Relaxed structures from a DFT study of Hf on Ti's site in free-standing monolayer TiS3

They can include metastable forms and reference structures, such as a clean host or a free molecule. Learned potentials proposed many of the starting structures, and made any amorphous part.

A slab (HfS144Ti47, charge +2), relaxed in r2SCAN+rVV10:
192
Lattice="20.407 0 0 0 20.027 0 0 0 22" pbc="T T F"
S 3.413 1.515 7.397
S 6.805 1.516 7.409
S 10.201 1.498 7.419
S 13.596 1.513 7.41
S 16.987 1.509 7.401
S 20.403 1.491 7.419
S 0 3.526 7.423
S 3.409 3.548 7.441
S 6.804 3.548 7.431
S 10.2 3.533 7.419
S 13.596 3.546 7.431
S 16.993 3.543 7.438
S 3.415 16.451 7.419
S 6.813 16.458 7.422
S 10.203 16.474 7.416
S 13.596 16.455 7.428
S 16.994 16.46 7.427
S 20.403 16.468 7.404
S 0 18.502 7.391
S 3.427 18.483 7.379
S 6.817 18.49 7.4
S 10.203 18.508 7.414
S 13.591 18.487 7.399
S 16.985 18.492 7.393
S 0 6.489 7.474
S 3.398 6.499 7.459
S 6.801 6.501 7.451
S 10.207 6.498 7.452
S 13.613 6.497 7.458
S 17.013 6.495 7.464
S 0 8.519 7.475
S 3.396 8.53 7.47
S 6.8 8.532 7.458
S 10.208 8.529 7.453
S 13.616 8.528 7.464
S 17.014 8.526 7.478
S 0.001 11.479 7.474
S 3.398 11.475 7.471
S 6.8 11.479 7.46
S 10.207 11.481 7.454
S 13.614 11.477 7.465
S 17.013 11.477 7.473
S 0.001 13.51 7.468
S 3.399 13.506 7.457
S 6.8 13.51 7.453
S 10.208 13.513 7.453
S 13.614 13.508 7.455
S 17.014 13.507 7.463
Ti 1.714 2.503 8.897
Ti 5.121 2.524 8.919
Ti 8.512 2.519 8.919
Ti 11.89 2.518 8.92
Ti 15.281 2.518 8.918
Ti 18.689 2.502 8.895
Ti 8.506 7.514 8.949
Ti 1.711 17.484 8.877
Ti 5.123 17.478 8.904
Ti 8.515 17.487 8.916
Ti 11.891 17.487 8.917
Ti 15.283 17.479 8.911
Ti 18.697 17.494 8.888
Ti 1.701 7.505 8.969
Ti 5.103 7.512 8.956
Ti 11.907 7.512 8.952
Ti 15.31 7.506 8.965
Ti 18.708 7.503 8.973
Ti 1.701 12.499 8.966
Ti 5.101 12.498 8.957
Ti 8.506 12.498 8.95
Ti 11.908 12.498 8.952
Ti 15.311 12.498 8.962
Ti 18.71 12.5 8.97
S 1.819 20.009 9.692
S 5.217 20.014 9.703
S 15.168 20.011 9.705
S 18.603 20.021 9.72
S 1.705 4.984 9.85
S 5.104 4.991 9.842
S 8.506 5.002 9.836
S 11.904 5.002 9.838
S 1.707 15.018 9.84
S 5.103 15.018 9.842
S 8.507 15.009 9.837
S 11.904 15.009 9.839
S 15.311 15.018 9.848
S 18.705 15.025 9.845
S 8.508 20.02 9.791
S 11.876 20.02 9.791
S 15.309 4.986 9.85
S 18.704 4.982 9.855
S 1.699 10.001 9.872
S 5.1 10.005 9.862
S 8.504 10.005 9.855
S 11.909 10.004 9.858
S 15.313 10.001 9.868
S 18.711 10.001 9.875
S 3.379 2.459 10.718
S 6.806 2.495 10.696
S 10.2 2.497 10.698
S 13.594 2.495 10.696
S 17.019 2.461 10.716
S 20.4 2.503 10.71
S 0.002 7.483 10.748
S 3.405 7.494 10.735
S 6.805 7.5 10.723
S 10.205 7.503 10.722
S 13.606 7.497 10.729
S 17.01 7.484 10.745
S 0.004 12.52 10.743
S 3.402 12.517 10.736
S 6.805 12.511 10.724
S 10.206 12.508 10.723
S 13.607 12.511 10.728
S 17.01 12.514 10.74
S 0.013 17.519 10.673
S 3.389 17.539 10.694
S 6.81 17.517 10.687
S 10.202 17.518 10.696
S 13.594 17.516 10.689
S 17.024 17.542 10.699
Hf 0.048 0.036 11.402
Ti 16.761 0.009 11.36
Ti 3.637 20.008 11.358
Ti 6.872 0.001 11.572
Ti 10.198 0.004 11.583
Ti 13.523 0.017 11.57
Ti 0.004 4.989 11.63
Ti 3.415 5.005 11.616
Ti 6.813 5.008 11.611
Ti 10.204 5.01 11.61
Ti 13.598 5.004 11.614
Ti 17.001 4.983 11.63
Ti 0.002 10.005 11.646
Ti 3.404 10.008 11.638
Ti 6.806 10.007 11.628
Ti 10.206 10.007 11.627
Ti 13.606 10.005 11.632
Ti 17.008 10.002 11.643
Ti 0.003 15.033 11.621
Ti 3.404 15.02 11.619
Ti 6.808 15.007 11.61
Ti 10.206 15.005 11.611
Ti 13.605 15.009 11.614
Ti 17.012 15.02 11.628
S 5.028 0.996 13.037
S 5.105 18.995 13.005
S 15.226 19.008 12.991
S 18.582 19.211 13.023
S 8.498 1.017 13.091
S 11.912 1.019 13.099
S 15.404 1.005 13.056
S 18.709 3.888 13.074
S 1.728 3.951 13.091
S 5.119 3.98 13.108
S 8.508 3.986 13.104
S 11.897 3.983 13.105
S 15.289 3.973 13.121
S 1.709 5.984 13.136
S 5.109 6.012 13.115
S 8.506 6.018 13.112
S 11.906 6.016 13.115
S 15.306 6.005 13.115
S 1.706 8.997 13.144
S 5.107 8.99 13.128
S 8.506 8.992 13.125
S 11.903 8.99 13.127
S 15.304 8.989 13.137
S 18.709 8.969 13.123
S 1.705 11.031 13.131
S 5.108 11.022 13.132
S 8.506 11.024 13.123
S 11.905 11.022 13.126
S 15.304 11.021 13.133
S 5.106 13.999 13.105
S 8.504 14 13.113
S 11.905 13.999 13.114
S 15.307 14.003 13.114
S 18.716 14.023 13.112
S 1.705 14.065 13.147
S 5.108 16.031 13.118
S 8.507 16.032 13.102
S 11.907 16.032 13.106
S 15.308 16.036 13.12
S 1.706 16.1 13.078
S 18.714 16.062 13.123
S 8.5 19.005 13.078
S 11.863 19.008 13.071
S 18.708 5.924 13.178
S 18.707 11.003 13.159
S 1.758 19.428 13.204
S 0.605 1.064 13.779
S 19.296 0.292 14.621

A slab (HfS144Ti47, charge +2), relaxed in r2SCAN+rVV10:
192
Lattice="20.407 0 0 0 20.027 0 0 0 22" pbc="T T F"
S -0.001 1.493 7.742
S 3.395 1.504 7.729
S 6.806 1.532 7.683
S 10.204 1.509 7.699
S 13.597 1.52 7.702
S 16.988 1.516 7.711
S 10.196 3.543 7.702
S 17 3.549 7.74
S 6.793 3.564 7.723
S 13.597 3.553 7.717
S 13.614 16.446 7.724
S 3.408 16.461 7.739
S 6.812 16.457 7.717
S 10.212 16.466 7.702
S 0.003 18.517 7.741
S 3.421 18.494 7.71
S 6.812 18.489 7.701
S 10.205 18.501 7.699
S 13.602 18.478 7.683
S 17.013 18.507 7.729
S 0.005 3.528 7.757
S 3.382 3.535 7.753
S 3.389 6.493 7.779
S 6.79 6.505 7.757
S 10.199 6.502 7.754
S 13.609 6.502 7.761
S 17.009 6.502 7.77
S 20.403 6.491 7.786
S 3.385 8.523 7.783
S 6.786 8.535 7.771
S 10.197 8.533 7.755
S 13.609 8.532 7.763
S 17.012 8.533 7.786
S 20.404 8.522 7.791
S 0.005 11.488 7.791
S 3.396 11.478 7.784
S 6.799 11.478 7.763
S 10.211 11.477 7.756
S 13.622 11.475 7.771
S 17.023 11.487 7.782
S 0.005 13.519 7.785
S 3.399 13.508 7.77
S 6.8 13.508 7.761
S 10.209 13.508 7.754
S 13.618 13.506 7.757
S 17.02 13.518 7.78
S 17.026 16.475 7.753
S 20.403 16.483 7.757
Ti 1.702 2.491 9.246
Ti 5.121 2.53 9.211
Ti 8.51 2.529 9.201
Ti 11.887 2.528 9.204
Ti 15.281 2.528 9.212
Ti 18.693 2.516 9.211
Ti 1.716 17.495 9.21
Ti 5.127 17.482 9.211
Ti 8.521 17.482 9.204
Ti 11.898 17.481 9.202
Ti 15.286 17.48 9.211
Ti 18.705 17.519 9.246
Ti 1.694 7.502 9.288
Ti 5.093 7.51 9.269
Ti 8.497 7.514 9.253
Ti 11.9 7.516 9.251
Ti 15.305 7.512 9.267
Ti 18.704 7.507 9.284
Ti 1.704 12.504 9.284
Ti 5.104 12.498 9.267
Ti 8.508 12.494 9.251
Ti 11.911 12.496 9.253
Ti 15.315 12.5 9.27
Ti 18.714 12.508 9.288
S 5.25 0.001 9.986
S 15.157 20.008 9.987
S 18.632 0.036 10.068
S 8.496 5.005 10.134
S 11.895 5.007 10.132
S 15.3 4.995 10.149
S 5.108 15.015 10.148
S 8.514 15.003 10.132
S 11.912 15.006 10.134
S 1.775 19.976 10.068
S 8.529 20.018 10.065
S 11.877 20.019 10.065
S 1.692 4.972 10.177
S 5.087 4.991 10.155
S 18.697 4.99 10.169
S 1.698 10.001 10.187
S 5.096 10.005 10.174
S 8.501 10.004 10.161
S 11.907 10.006 10.161
S 15.312 10.005 10.174
S 18.71 10.009 10.187
S 1.711 15.02 10.168
S 15.321 15.019 10.156
S 18.717 15.038 10.177
S 3.397 2.462 11.02
S 6.814 2.495 10.981
S 10.197 2.499 10.982
S 13.584 2.502 10.984
S 17.001 2.477 11.02
S 20.371 2.481 11.043
S 6.799 7.497 11.032
S 10.199 7.503 11.024
S 13.598 7.502 11.03
S 6.81 12.508 11.029
S 10.209 12.507 11.024
S 13.609 12.513 11.032
S 0.038 17.529 11.042
S 3.407 17.534 11.019
S 6.824 17.508 10.984
S 10.211 17.511 10.982
S 13.594 17.516 10.982
S 17.011 17.547 11.02
S 3.398 7.492 11.052
S 17.001 7.492 11.051
S 20.4 7.487 11.061
S 0.008 12.523 11.061
S 3.407 12.519 11.05
S 17.011 12.518 11.052
Ti 16.738 0.039 11.639
Ti 3.671 19.974 11.638
Ti 13.507 0.028 11.844
Ti 6.9 19.984 11.844
Ti 3.396 4.993 11.945
Ti 6.8 4.999 11.914
Ti 10.193 5.008 11.904
Ti 13.585 5.009 11.91
Ti 16.985 4.996 11.935
Ti 6.804 10.004 11.936
Ti 10.204 10.005 11.93
Ti 13.604 10.006 11.936
Ti 3.423 15.015 11.934
Ti 6.823 15.002 11.91
Ti 10.215 15.003 11.905
Ti 13.609 15.011 11.915
Ti 17.013 15.017 11.946
Hf 0.001 20.017 11.851
Ti 10.204 20.019 11.857
Ti 20.396 4.982 11.952
Ti 0.001 10.005 11.96
Ti 3.402 10.006 11.952
Ti 17.006 10.004 11.953
Ti 0.012 15.027 11.952
S 2.013 0.891 13.337
S 5.23 0.979 13.288
S 15.174 19.034 13.288
S 18.389 19.109 13.326
S 8.571 1.001 13.357
S 11.937 1.017 13.388
S 15.406 1.022 13.352
S 18.673 3.896 13.381
S 5.096 3.969 13.426
S 8.492 3.977 13.403
S 11.88 3.98 13.397
S 15.265 3.983 13.425
S 1.694 6.008 13.424
S 5.108 6.002 13.426
S 8.502 6.01 13.411
S 11.896 6.013 13.413
S 15.29 6.015 13.414
S 5.109 8.986 13.437
S 8.506 8.989 13.43
S 11.902 8.989 13.429
S 15.3 8.993 13.446
S 18.704 8.964 13.427
S 1.705 11.046 13.428
S 5.108 11.018 13.446
S 8.506 11.021 13.43
S 11.902 11.021 13.431
S 15.299 11.025 13.437
S 5.118 13.996 13.414
S 8.513 13.997 13.413
S 11.906 14 13.411
S 15.301 14.009 13.428
S 18.715 14 13.423
S 5.142 16.028 13.424
S 8.527 16.03 13.397
S 11.916 16.033 13.404
S 15.312 16.042 13.426
S 1.735 16.114 13.38
S 5.004 18.99 13.351
S 8.47 18.993 13.386
S 11.835 19.009 13.356
S 1.685 3.973 13.466
S 18.693 5.929 13.496
S 1.704 9.012 13.477
S 18.705 10.997 13.478
S 1.716 14.081 13.496
S 18.723 16.036 13.467
S 19.48 0.535 14.317
S 0.916 19.462 14.316

A slab (HfS144Ti47, charge +2, net moment 2 μB), relaxed in r2SCAN+rVV10:
192
Lattice="20.407 0 0 0 20.027 0 0 0 22" pbc="T T F"
S 3.403 1.486 8.124
S 6.801 1.482 8.117
S 10.204 1.485 8.108
S 13.607 1.482 8.117
S 17.005 1.486 8.124
S 0 3.504 8.137
S 3.4 3.517 8.135
S 6.8 3.514 8.12
S 10.204 3.517 8.115
S 13.607 3.514 8.12
S 17.007 3.517 8.136
S 0 6.484 8.127
S 3.403 6.488 8.123
S 6.803 6.487 8.125
S 10.204 6.488 8.124
S 13.604 6.487 8.125
S 17.005 6.487 8.123
S 0 8.516 8.12
S 3.402 8.519 8.122
S 6.802 8.518 8.12
S 10.204 8.519 8.12
S 13.605 8.518 8.12
S 17.005 8.519 8.122
S 0 11.494 8.119
S 3.402 11.49 8.121
S 6.802 11.491 8.12
S 10.204 11.491 8.12
S 13.605 11.491 8.12
S 17.005 11.49 8.121
S 0 13.525 8.127
S 3.403 13.522 8.123
S 6.803 13.523 8.124
S 10.204 13.522 8.123
S 13.604 13.523 8.125
S 17.005 13.522 8.122
S 0.001 16.505 8.135
S 3.401 16.493 8.135
S 6.8 16.496 8.12
S 10.204 16.493 8.116
S 13.608 16.496 8.12
S 17.007 16.492 8.135
S 3.403 18.524 8.124
S 6.801 18.528 8.117
S 10.204 18.525 8.108
S 13.606 18.528 8.117
S 17.004 18.524 8.124
S 0 1.473 8.151
S 0 18.537 8.15
Ti 1.71 2.494 9.635
Ti 5.106 2.494 9.624
Ti 8.505 2.495 9.612
Ti 11.902 2.495 9.612
Ti 15.301 2.494 9.625
Ti 18.698 2.494 9.635
Ti 1.702 7.506 9.619
Ti 5.103 7.506 9.62
Ti 8.503 7.507 9.619
Ti 11.904 7.507 9.619
Ti 15.305 7.506 9.62
Ti 18.705 7.506 9.619
Ti 1.702 12.503 9.621
Ti 5.103 12.503 9.621
Ti 8.503 12.503 9.621
Ti 11.904 12.503 9.621
Ti 15.305 12.503 9.621
Ti 18.706 12.503 9.621
Ti 1.71 17.515 9.632
Ti 5.106 17.515 9.622
Ti 8.505 17.515 9.61
Ti 11.902 17.515 9.61
Ti 15.301 17.515 9.622
Ti 18.698 17.515 9.632
S 1.705 5.004 10.523
S 5.104 5 10.522
S 8.503 5 10.518
S 11.904 5 10.518
S 15.303 5 10.522
S 18.703 5.004 10.523
S 1.701 10.004 10.517
S 5.103 10.004 10.518
S 8.503 10.004 10.518
S 11.904 10.004 10.518
S 15.304 10.004 10.518
S 18.706 10.004 10.517
S 1.705 15.006 10.523
S 5.104 15.01 10.522
S 8.504 15.01 10.518
S 11.904 15.01 10.518
S 15.303 15.01 10.522
S 18.703 15.006 10.523
S 1.764 20.018 10.52
S 5.117 20.018 10.519
S 8.511 20.018 10.499
S 11.897 20.018 10.499
S 15.29 20.018 10.52
S 18.644 20.018 10.52
S 0 2.517 11.411
S 3.412 2.495 11.405
S 6.811 2.496 11.389
S 10.204 2.495 11.384
S 13.596 2.496 11.389
S 16.995 2.495 11.405
S 0 7.505 11.393
S 3.403 7.505 11.393
S 6.803 7.504 11.393
S 10.204 7.504 11.392
S 13.604 7.504 11.393
S 17.004 7.505 11.393
S 0 12.504 11.392
S 3.403 12.505 11.392
S 6.803 12.506 11.392
S 10.204 12.506 11.391
S 13.604 12.506 11.392
S 17.005 12.505 11.392
S 0 17.492 11.411
S 3.413 17.514 11.405
S 6.811 17.514 11.39
S 10.204 17.514 11.385
S 13.597 17.514 11.39
S 16.995 17.514 11.405
Ti 0 5.009 12.289
Ti 3.404 5.003 12.29
Ti 6.804 4.999 12.287
Ti 10.204 4.999 12.284
Ti 13.603 5 12.287
Ti 17.004 5.003 12.29
Ti 0 10.004 12.295
Ti 3.402 10.004 12.295
Ti 6.803 10.004 12.296
Ti 10.203 10.004 12.296
Ti 13.604 10.004 12.296
Ti 17.005 10.004 12.295
Ti 0 15.002 12.289
Ti 3.404 15.008 12.29
Ti 6.804 15.012 12.287
Ti 10.204 15.012 12.284
Ti 13.603 15.012 12.287
Ti 17.004 15.008 12.29
Ti 3.445 20.017 12.327
Ti 6.826 20.017 12.287
Ti 10.204 20.017 12.282
Ti 13.582 20.017 12.287
Ti 16.963 20.017 12.328
Hf 0.001 20.018 12.361
S 5.158 1.008 13.793
S 8.52 1.008 13.78
S 11.888 1.008 13.78
S 15.25 1.008 13.793
S 1.696 3.985 13.782
S 5.1 3.985 13.792
S 8.503 3.983 13.788
S 11.904 3.983 13.788
S 15.307 3.985 13.792
S 18.711 3.986 13.783
S 1.705 6.016 13.798
S 5.108 6.015 13.791
S 8.506 6.013 13.788
S 11.902 6.013 13.788
S 15.299 6.016 13.792
S 18.703 6.016 13.798
S 1.701 8.988 13.788
S 5.102 8.989 13.79
S 8.503 8.989 13.79
S 11.904 8.989 13.79
S 15.305 8.989 13.79
S 18.706 8.989 13.788
S 1.701 11.021 13.788
S 5.102 11.021 13.789
S 8.503 11.021 13.789
S 11.904 11.021 13.789
S 15.305 11.021 13.789
S 18.706 11.021 13.788
S 1.705 13.993 13.796
S 5.108 13.994 13.79
S 8.506 13.996 13.787
S 11.902 13.996 13.787
S 15.3 13.994 13.79
S 18.703 13.993 13.796
S 1.696 16.023 13.783
S 5.1 16.024 13.792
S 8.503 16.027 13.789
S 11.904 16.027 13.789
S 15.308 16.024 13.792
S 18.711 16.023 13.783
S 5.157 19.002 13.794
S 8.519 19.002 13.781
S 11.888 19.002 13.781
S 15.25 19.002 13.795
S 1.805 1.019 13.891
S 18.603 1.019 13.891
S 1.805 18.99 13.891
S 18.603 18.99 13.892

A slab (HfS144Ti47), relaxed in r2SCAN+rVV10:
192
Lattice="20.407 0 0 0 20.027 0 0 0 22" pbc="T T F"
S -0.002 1.476 8.149
S 3.402 1.489 8.122
S 6.802 1.483 8.123
S 10.203 1.485 8.117
S 13.605 1.483 8.125
S 17.003 1.488 8.125
S 0.003 3.511 8.135
S 3.404 3.523 8.136
S 6.803 3.518 8.124
S 10.205 3.52 8.122
S 13.608 3.517 8.123
S 17.008 3.522 8.135
S -0.001 6.486 8.134
S 3.402 6.49 8.13
S 6.802 6.487 8.134
S 10.203 6.488 8.133
S 13.603 6.487 8.134
S 17.004 6.488 8.132
S 0 8.52 8.134
S 3.402 8.524 8.137
S 6.802 8.521 8.134
S 10.203 8.522 8.135
S 13.604 8.521 8.134
S 17.005 8.522 8.136
S -0.001 11.489 8.13
S 3.401 11.486 8.132
S 6.802 11.487 8.131
S 10.203 11.486 8.132
S 13.604 11.486 8.132
S 17.004 11.485 8.133
S 0 13.523 8.13
S 3.403 13.52 8.127
S 6.803 13.521 8.129
S 10.203 13.52 8.128
S 13.604 13.52 8.129
S 17.004 13.519 8.126
S -0.001 16.501 8.127
S 3.4 16.491 8.128
S 6.801 16.494 8.118
S 10.204 16.491 8.116
S 13.605 16.493 8.119
S 17.003 16.489 8.131
S 0.004 18.535 8.145
S 3.406 18.525 8.122
S 6.804 18.529 8.12
S 10.206 18.526 8.114
S 13.608 18.527 8.119
S 17.007 18.523 8.121
Ti 1.71 2.501 9.635
Ti 5.107 2.5 9.629
Ti 8.505 2.5 9.621
Ti 11.903 2.501 9.62
Ti 15.302 2.5 9.63
Ti 18.698 2.501 9.636
Ti 1.701 7.504 9.634
Ti 5.102 7.504 9.635
Ti 8.503 7.504 9.634
Ti 11.903 7.504 9.634
Ti 15.304 7.504 9.635
Ti 18.705 7.503 9.634
Ti 1.701 12.506 9.629
Ti 5.103 12.505 9.63
Ti 8.503 12.505 9.63
Ti 11.903 12.505 9.631
Ti 15.304 12.505 9.631
Ti 18.705 12.505 9.629
Ti 1.71 17.509 9.63
Ti 5.106 17.51 9.624
Ti 8.505 17.509 9.616
Ti 11.903 17.509 9.616
Ti 15.302 17.511 9.626
Ti 18.698 17.509 9.63
S 1.704 5.006 10.526
S 5.104 5.002 10.526
S 8.503 5.002 10.523
S 11.903 5.002 10.523
S 15.303 5.002 10.526
S 18.702 5.005 10.526
S 1.7 10.005 10.528
S 5.102 10.005 10.529
S 8.503 10.004 10.529
S 11.903 10.004 10.529
S 15.304 10.004 10.529
S 18.706 10.004 10.528
S 1.705 15.005 10.519
S 5.104 15.008 10.52
S 8.504 15.008 10.518
S 11.904 15.007 10.518
S 15.303 15.008 10.52
S 18.703 15.004 10.519
S 1.763 20.019 10.513
S 5.117 20.019 10.519
S 8.51 20.018 10.504
S 11.897 20.018 10.504
S 15.291 20.018 10.521
S 18.645 20.017 10.513
S 0.001 2.52 11.406
S 3.411 2.499 11.402
S 6.809 2.499 11.391
S 10.204 2.498 11.387
S 13.598 2.499 11.391
S 16.998 2.497 11.403
S 0 7.504 11.401
S 3.402 7.504 11.402
S 6.803 7.503 11.402
S 10.203 7.502 11.402
S 13.603 7.503 11.402
S 17.004 7.503 11.402
S 0 12.506 11.396
S 3.402 12.507 11.397
S 6.803 12.507 11.398
S 10.203 12.507 11.398
S 13.604 12.507 11.398
S 17.005 12.505 11.398
S 0.001 17.489 11.401
S 3.412 17.512 11.397
S 6.81 17.51 11.387
S 10.205 17.511 11.383
S 13.599 17.51 11.387
S 16.999 17.511 11.398
Ti 0 5.008 12.293
Ti 3.403 5.002 12.294
Ti 6.804 4.998 12.292
Ti 10.204 4.998 12.29
Ti 13.604 4.999 12.292
Ti 17.004 5.002 12.294
Ti -0.001 10.005 12.295
Ti 3.401 10.006 12.296
Ti 6.802 10.005 12.296
Ti 10.203 10.005 12.296
Ti 13.604 10.005 12.297
Ti 17.005 10.005 12.296
Ti 0.001 15.001 12.286
Ti 3.403 15.008 12.288
Ti 6.804 15.011 12.286
Ti 10.204 15.011 12.285
Ti 13.604 15.01 12.287
Ti 17.005 15.007 12.288
Hf 0.002 20.017 12.342
Ti 3.444 20.019 12.309
Ti 6.825 20.018 12.275
Ti 10.205 20.018 12.272
Ti 13.585 20.018 12.275
Ti 16.967 20.017 12.31
S 5.154 1.008 13.787
S 8.519 1.007 13.777
S 11.893 1.007 13.778
S 15.26 1.006 13.788
S 1.693 3.981 13.781
S 5.097 3.981 13.794
S 8.502 3.979 13.791
S 11.904 3.979 13.791
S 15.307 3.98 13.791
S 18.709 3.981 13.78
S 1.707 6.015 13.802
S 5.108 6.016 13.795
S 8.505 6.013 13.793
S 11.903 6.013 13.793
S 15.302 6.015 13.797
S 18.706 6.015 13.803
S 1.7 8.989 13.796
S 5.101 8.989 13.798
S 8.502 8.989 13.798
S 11.903 8.989 13.798
S 15.304 8.988 13.797
S 18.706 8.988 13.796
S 1.7 11.023 13.796
S 5.101 11.024 13.795
S 8.502 11.023 13.796
S 11.903 11.023 13.796
S 15.305 11.022 13.797
S 18.706 11.022 13.796
S 1.704 13.993 13.794
S 5.106 13.995 13.79
S 8.505 13.997 13.788
S 11.902 13.996 13.788
S 15.301 13.993 13.789
S 18.703 13.992 13.794
S 1.696 16.027 13.776
S 5.099 16.029 13.786
S 8.503 16.031 13.785
S 11.905 16.03 13.785
S 15.31 16.027 13.787
S 18.712 16.026 13.776
S 5.149 19.001 13.786
S 8.516 19 13.776
S 11.889 19 13.776
S 15.253 18.999 13.785
S 1.804 1.017 13.885
S 18.611 1.017 13.886
S 1.801 18.987 13.881
S 18.605 18.986 13.882

A slab (HfS144Ti47, charge +1, net moment 1 μB), relaxed in r2SCAN+rVV10:
192
Lattice="20.407 0 0 0 20.027 0 0 0 22" pbc="T T F"
S 0 1.475 8.146
S 3.404 1.486 8.121
S 6.804 1.481 8.123
S 10.205 1.483 8.117
S 13.606 1.482 8.124
S 17.004 1.486 8.125
S 0.003 3.508 8.134
S 3.402 3.519 8.134
S 6.802 3.514 8.121
S 10.204 3.517 8.119
S 13.607 3.515 8.121
S 17.008 3.519 8.133
S 0 6.485 8.129
S 3.403 6.488 8.125
S 6.803 6.486 8.13
S 10.204 6.487 8.129
S 13.604 6.487 8.13
S 17.005 6.488 8.127
S 0 8.518 8.129
S 3.402 8.521 8.131
S 6.802 8.519 8.129
S 10.203 8.52 8.13
S 13.604 8.52 8.129
S 17.006 8.521 8.13
S -0.001 11.49 8.126
S 3.401 11.487 8.128
S 6.803 11.487 8.128
S 10.204 11.487 8.129
S 13.604 11.489 8.128
S 17.005 11.486 8.13
S 0 13.523 8.127
S 3.403 13.519 8.124
S 6.803 13.52 8.127
S 10.203 13.52 8.126
S 13.604 13.522 8.127
S 17.005 13.519 8.123
S -0.001 16.501 8.127
S 3.401 16.49 8.127
S 6.802 16.494 8.119
S 10.204 16.492 8.117
S 13.606 16.495 8.119
S 17.005 16.49 8.132
S 0.002 18.535 8.145
S 3.404 18.523 8.123
S 6.802 18.527 8.121
S 10.205 18.525 8.115
S 13.606 18.528 8.121
S 17.005 18.523 8.122
Ti 1.71 2.497 9.63
Ti 5.106 2.498 9.625
Ti 8.505 2.499 9.617
Ti 11.903 2.499 9.617
Ti 15.302 2.499 9.626
Ti 18.699 2.499 9.632
Ti 1.702 7.501 9.626
Ti 5.102 7.502 9.627
Ti 8.503 7.503 9.627
Ti 11.904 7.503 9.627
Ti 15.305 7.503 9.627
Ti 18.706 7.502 9.626
Ti 1.701 12.505 9.624
Ti 5.102 12.505 9.625
Ti 8.503 12.505 9.625
Ti 11.904 12.505 9.626
Ti 15.305 12.506 9.626
Ti 18.706 12.506 9.624
Ti 1.709 17.508 9.628
Ti 5.105 17.509 9.622
Ti 8.505 17.509 9.615
Ti 11.903 17.51 9.615
Ti 15.302 17.511 9.624
Ti 18.698 17.51 9.629
S 1.705 5.003 10.525
S 5.104 5 10.526
S 8.504 5 10.524
S 11.904 5.001 10.524
S 15.303 5.001 10.526
S 18.704 5.003 10.525
S 1.701 10.004 10.527
S 5.103 10.004 10.528
S 8.503 10.004 10.529
S 11.904 10.004 10.529
S 15.304 10.005 10.528
S 18.706 10.004 10.527
S 1.705 15.003 10.522
S 5.104 15.007 10.523
S 8.504 15.007 10.521
S 11.904 15.008 10.521
S 15.303 15.008 10.524
S 18.703 15.005 10.522
S 1.764 20.016 10.517
S 5.118 20.017 10.523
S 8.51 20.017 10.508
S 11.896 20.017 10.508
S 15.289 20.019 10.525
S 18.643 20.016 10.517
S 0.001 2.517 11.401
S 3.412 2.496 11.397
S 6.809 2.497 11.386
S 10.204 2.497 11.383
S 13.598 2.498 11.386
S 16.997 2.498 11.398
S 0 7.502 11.393
S 3.402 7.502 11.394
S 6.803 7.502 11.394
S 10.204 7.502 11.394
S 13.604 7.502 11.394
S 17.005 7.503 11.394
S 0 12.505 11.391
S 3.402 12.505 11.392
S 6.803 12.506 11.392
S 10.203 12.507 11.392
S 13.604 12.507 11.392
S 17.005 12.506 11.392
S 0.001 17.489 11.398
S 3.412 17.509 11.394
S 6.81 17.51 11.384
S 10.204 17.511 11.381
S 13.599 17.51 11.384
S 16.998 17.512 11.396
Ti 0.001 5.006 12.291
Ti 3.403 5 12.292
Ti 6.803 4.998 12.292
Ti 10.204 4.997 12.29
Ti 13.605 4.998 12.292
Ti 17.005 5.002 12.293
Ti 0 10.004 12.293
Ti 3.401 10.004 12.294
Ti 6.802 10.004 12.295
Ti 10.203 10.004 12.295
Ti 13.605 10.005 12.295
Ti 17.006 10.005 12.294
Ti 0.001 15 12.288
Ti 3.403 15.006 12.29
Ti 6.803 15.01 12.289
Ti 10.204 15.011 12.287
Ti 13.604 15.01 12.289
Ti 17.005 15.007 12.29
Hf 0.002 20.015 12.346
Ti 3.443 20.016 12.313
Ti 6.824 20.017 12.278
Ti 10.205 20.017 12.276
Ti 13.585 20.018 12.278
Ti 16.967 20.017 12.314
S 5.151 1.005 13.789
S 8.517 1.006 13.779
S 11.891 1.006 13.779
S 15.258 1.006 13.79
S 1.696 3.98 13.779
S 5.098 3.981 13.79
S 8.503 3.979 13.788
S 11.905 3.98 13.788
S 15.308 3.981 13.789
S 18.711 3.982 13.779
S 1.705 6.013 13.797
S 5.106 6.014 13.792
S 8.505 6.012 13.79
S 11.903 6.013 13.79
S 15.303 6.014 13.792
S 18.705 6.014 13.797
S 1.7 8.987 13.791
S 5.101 8.987 13.793
S 8.503 8.988 13.793
S 11.904 8.988 13.793
S 15.305 8.988 13.792
S 18.706 8.987 13.791
S 1.7 11.02 13.792
S 5.101 11.021 13.792
S 8.503 11.021 13.792
S 11.904 11.022 13.792
S 15.305 11.021 13.793
S 18.707 11.021 13.792
S 1.703 13.992 13.793
S 5.105 13.992 13.789
S 8.504 13.996 13.787
S 11.903 13.996 13.787
S 15.302 13.993 13.788
S 18.704 13.992 13.792
S 1.697 16.024 13.777
S 5.099 16.026 13.787
S 8.502 16.029 13.785
S 11.905 16.029 13.786
S 15.309 16.026 13.788
S 18.712 16.025 13.777
S 5.151 18.999 13.786
S 8.517 19 13.777
S 11.89 19 13.778
S 15.254 18.999 13.786
S 1.803 1.016 13.884
S 18.609 1.017 13.885
S 1.802 18.987 13.882
S 18.605 18.988 13.884
